Relaxed structures: RbLi2BrCl2

A uniaxial stress strained RbLi2BrCl2 along [010]. Positive strain is tensile. Indices refer to the conventional cell of the ordered crystal (Immm). The atoms and the rest of the lattice relaxed, so that the only stress is the imposed one.

RbLi2BrCl2 (Immm), relaxed in PBEsol (our DFT code):
{"group": "Immm", "cell": {"a": 4.194, "b": 5.276, "c": 12.913}, "sites": [["Br", "2c", 0, 0, 0.5], ["Cl", "4j", 0, 0.5, 0.2904], ["Li", "4i", 0, 0, 0.3014], ["Rb", "2a", 0, 0, 0]]}

RbLi2BrCl2 (Immm), relaxed in r2SCAN (our DFT code):
{"group": "Immm", "cell": {"a": 4.217, "b": 5.385, "c": 12.961}, "sites": [["Br", "2c", 0, 0, 0.5], ["Cl", "4j", 0, 0.5, 0.2892], ["Li", "4i", 0, 0, 0.3017], ["Rb", "2a", 0, 0, 0]]}

RbLi2BrCl2 (Immm), relaxed in LDA (VASP):
{"group": "Immm", "cell": {"a": 4.097, "b": 5.179, "c": 12.653}, "sites": [["Br", "2c", 0, 0, 0.5], ["Cl", "4j", 0, 0.5, 0.2925], ["Li", "4i", 0, 0, 0.3014], ["Rb", "2a", 0, 0, 0]]}

RbLi2BrCl2 (Immm), relaxed in r2SCAN+rVV10 (our DFT code):
{"group": "Immm", "cell": {"a": 4.182, "b": 5.34, "c": 12.847}, "sites": [["Br", "2c", 0, 0, 0.5], ["Cl", "4j", 0, 0.5, 0.2901], ["Li", "4i", 0, 0, 0.3017], ["Rb", "2a", 0, 0, 0]]}

RbLi2BrCl2 (Immm), -1.6% uniaxial strain along [010], relaxed in HSE06 (our DFT code):
{"group": "Immm", "cell": {"a": 4.273, "b": 5.323, "c": 13.052}, "sites": [["Br", "2c", 0, 0, 0.5], ["Cl", "4j", 0, 0.5, 0.2871], ["Li", "4i", 0, 0, 0.3012], ["Rb", "2a", 0, 0, 0]]}

RbLi2BrCl2 (Immm), -1.6% uniaxial strain along [010], relaxed in PBEsol (our DFT code):
{"group": "Immm", "cell": {"a": 4.236, "b": 5.192, "c": 12.936}, "sites": [["Br", "2c", 0, 0, 0.5], ["Cl", "4j", 0, 0.5, 0.2896], ["Li", "4i", 0, 0, 0.3011], ["Rb", "2a", 0, 0, 0]]}

RbLi2BrCl2 (Immm), -1.6% uniaxial strain along [010], relaxed in r2SCAN (our DFT code):
{"group": "Immm", "cell": {"a": 4.257, "b": 5.299, "c": 12.983}, "sites": [["Br", "2c", 0, 0, 0.5], ["Cl", "4j", 0, 0.5, 0.2886], ["Li", "4i", 0, 0, 0.3013], ["Rb", "2a", 0, 0, 0]]}

RbLi2BrCl2 (Immm), -1.6% uniaxial strain along [010], relaxed in LDA (VASP):
{"group": "Immm", "cell": {"a": 4.138, "b": 5.096, "c": 12.665}, "sites": [["Br", "2c", 0, 0, 0.5], ["Cl", "4j", 0, 0.5, 0.2917], ["Li", "4i", 0, 0, 0.301], ["Rb", "2a", 0, 0, 0]]}

RbLi2BrCl2 (Immm), -1.6% uniaxial strain along [010], relaxed in r2SCAN+rVV10 (our DFT code):
{"group": "Immm", "cell": {"a": 4.227, "b": 5.247, "c": 12.861}, "sites": [["Br", "2c", 0, 0, 0.5], ["Cl", "4j", 0, 0.5, 0.2893], ["Li", "4i", 0, 0, 0.3012], ["Rb", "2a", 0, 0, 0]]}

RbLi2BrCl2 (Immm), -0.8% uniaxial strain along [010], relaxed in HSE06 (our DFT code):
{"group": "Immm", "cell": {"a": 4.253, "b": 5.366, "c": 13.036}, "sites": [["Br", "2c", 0, 0, 0.5], ["Cl", "4j", 0, 0.5, 0.2874], ["Li", "4i", 0, 0, 0.3014], ["Rb", "2a", 0, 0, 0]]}

RbLi2BrCl2 (Immm), -0.8% uniaxial strain along [010], relaxed in PBEsol (our DFT code):
{"group": "Immm", "cell": {"a": 4.214, "b": 5.234, "c": 12.924}, "sites": [["Br", "2c", 0, 0, 0.5], ["Cl", "4j", 0, 0.5, 0.2901], ["Li", "4i", 0, 0, 0.3012], ["Rb", "2a", 0, 0, 0]]}

RbLi2BrCl2 (Immm), -0.8% uniaxial strain along [010], relaxed in r2SCAN (our DFT code):
{"group": "Immm", "cell": {"a": 4.237, "b": 5.342, "c": 12.972}, "sites": [["Br", "2c", 0, 0, 0.5], ["Cl", "4j", 0, 0.5, 0.2889], ["Li", "4i", 0, 0, 0.3015], ["Rb", "2a", 0, 0, 0]]}

RbLi2BrCl2 (Immm), -0.8% uniaxial strain along [010], relaxed in LDA (VASP):
{"group": "Immm", "cell": {"a": 4.117, "b": 5.137, "c": 12.659}, "sites": [["Br", "2c", 0, 0, 0.5], ["Cl", "4j", 0, 0.5, 0.2921], ["Li", "4i", 0, 0, 0.3012], ["Rb", "2a", 0, 0, 0]]}

RbLi2BrCl2 (Immm), -0.8% uniaxial strain along [010], relaxed in r2SCAN+rVV10 (our DFT code):
{"group": "Immm", "cell": {"a": 4.205, "b": 5.289, "c": 12.855}, "sites": [["Br", "2c", 0, 0, 0.5], ["Cl", "4j", 0, 0.5, 0.2897], ["Li", "4i", 0, 0, 0.3014], ["Rb", "2a", 0, 0, 0]]}

RbLi2BrCl2 (Immm), +0.8% uniaxial strain along [010], relaxed in HSE06 (our DFT code):
{"group": "Immm", "cell": {"a": 4.216, "b": 5.453, "c": 13.003}, "sites": [["Br", "2c", 0, 0, 0.5], ["Cl", "4j", 0, 0.5, 0.288], ["Li", "4i", 0, 0, 0.3018], ["Rb", "2a", 0, 0, 0]]}

RbLi2BrCl2 (Immm), +0.8% uniaxial strain along [010], relaxed in PBEsol (our DFT code):
{"group": "Immm", "cell": {"a": 4.176, "b": 5.318, "c": 12.9}, "sites": [["Br", "2c", 0, 0, 0.5], ["Cl", "4j", 0, 0.5, 0.2907], ["Li", "4i", 0, 0, 0.3016], ["Rb", "2a", 0, 0, 0]]}

RbLi2BrCl2 (Immm), +0.8% uniaxial strain along [010], relaxed in r2SCAN (our DFT code):
{"group": "Immm", "cell": {"a": 4.199, "b": 5.428, "c": 12.949}, "sites": [["Br", "2c", 0, 0, 0.5], ["Cl", "4j", 0, 0.5, 0.2895], ["Li", "4i", 0, 0, 0.3019], ["Rb", "2a", 0, 0, 0]]}

RbLi2BrCl2 (Immm), +0.8% uniaxial strain along [010], relaxed in LDA (VASP):
{"group": "Immm", "cell": {"a": 4.078, "b": 5.22, "c": 12.646}, "sites": [["Br", "2c", 0, 0, 0.5], ["Cl", "4j", 0, 0.5, 0.2928], ["Li", "4i", 0, 0, 0.3016], ["Rb", "2a", 0, 0, 0]]}

RbLi2BrCl2 (Immm), +0.8% uniaxial strain along [010], relaxed in r2SCAN+rVV10 (our DFT code):
{"group": "Immm", "cell": {"a": 4.167, "b": 5.375, "c": 12.841}, "sites": [["Br", "2c", 0, 0, 0.5], ["Cl", "4j", 0, 0.5, 0.2903], ["Li", "4i", 0, 0, 0.3018], ["Rb", "2a", 0, 0, 0]]}

RbLi2BrCl2 (Immm), +1.6% uniaxial strain along [010], relaxed in HSE06 (our DFT code):
{"group": "Immm", "cell": {"a": 4.2, "b": 5.496, "c": 12.987}, "sites": [["Br", "2c", 0, 0, 0.5], ["Cl", "4j", 0, 0.5, 0.2882], ["Li", "4i", 0, 0, 0.302], ["Rb", "2a", 0, 0, 0]]}

RbLi2BrCl2 (Immm), +1.6% uniaxial strain along [010], relaxed in PBEsol (our DFT code):
{"group": "Immm", "cell": {"a": 4.158, "b": 5.361, "c": 12.887}, "sites": [["Br", "2c", 0, 0, 0.5], ["Cl", "4j", 0, 0.5, 0.291], ["Li", "4i", 0, 0, 0.3018], ["Rb", "2a", 0, 0, 0]]}

RbLi2BrCl2 (Immm), +1.6% uniaxial strain along [010], relaxed in r2SCAN (our DFT code):
{"group": "Immm", "cell": {"a": 4.183, "b": 5.471, "c": 12.937}, "sites": [["Br", "2c", 0, 0, 0.5], ["Cl", "4j", 0, 0.5, 0.2897], ["Li", "4i", 0, 0, 0.302], ["Rb", "2a", 0, 0, 0]]}

RbLi2BrCl2 (Immm), +1.6% uniaxial strain along [010], relaxed in LDA (VASP):
{"group": "Immm", "cell": {"a": 4.061, "b": 5.262, "c": 12.638}, "sites": [["Br", "2c", 0, 0, 0.5], ["Cl", "4j", 0, 0.5, 0.293], ["Li", "4i", 0, 0, 0.3018], ["Rb", "2a", 0, 0, 0]]}

RbLi2BrCl2 (Immm), +1.6% uniaxial strain along [010], relaxed in r2SCAN+rVV10 (our DFT code):
{"group": "Immm", "cell": {"a": 4.15, "b": 5.417, "c": 12.833}, "sites": [["Br", "2c", 0, 0, 0.5], ["Cl", "4j", 0, 0.5, 0.2906], ["Li", "4i", 0, 0, 0.302], ["Rb", "2a", 0, 0, 0]]}

RbLi2BrCl2 (Immm), +1.6% uniaxial strain along [010], other dimensions held, relaxed in HSE06 (our DFT code):
{"group": "Immm", "cell": {"a": 4.232, "b": 5.496, "c": 13.021}, "sites": [["Br", "2c", 0, 0, 0.5], ["Cl", "4j", 0, 0.5, 0.2875], ["Li", "4i", 0, 0, 0.3018], ["Rb", "2a", 0, 0, 0]]}

RbLi2BrCl2 (Immm), +1.6% uniaxial strain along [010], other dimensions held, relaxed in PBEsol (our DFT code):
{"group": "Immm", "cell": {"a": 4.194, "b": 5.361, "c": 12.912}, "sites": [["Br", "2c", 0, 0, 0.5], ["Cl", "4j", 0, 0.5, 0.2902], ["Li", "4i", 0, 0, 0.3015], ["Rb", "2a", 0, 0, 0]]}

RbLi2BrCl2 (Immm), +1.6% uniaxial strain along [010], other dimensions held, relaxed in r2SCAN (our DFT code):
{"group": "Immm", "cell": {"a": 4.219, "b": 5.471, "c": 12.96}, "sites": [["Br", "2c", 0, 0, 0.5], ["Cl", "4j", 0, 0.5, 0.289], ["Li", "4i", 0, 0, 0.3018], ["Rb", "2a", 0, 0, 0]]}

RbLi2BrCl2 (Immm), +1.6% uniaxial strain along [010], other dimensions held, relaxed in LDA (VASP):
{"group": "Immm", "cell": {"a": 4.097, "b": 5.262, "c": 12.653}, "sites": [["Br", "2c", 0, 0, 0.5], ["Cl", "4j", 0, 0.5, 0.2923], ["Li", "4i", 0, 0, 0.3015], ["Rb", "2a", 0, 0, 0]]}

RbLi2BrCl2 (Immm), +1.6% uniaxial strain along [010], other dimensions held, relaxed in r2SCAN+rVV10 (our DFT code):
{"group": "Immm", "cell": {"a": 4.188, "b": 5.417, "c": 12.847}, "sites": [["Br", "2c", 0, 0, 0.5], ["Cl", "4j", 0, 0.5, 0.2898], ["Li", "4i", 0, 0, 0.3018], ["Rb", "2a", 0, 0, 0]]}
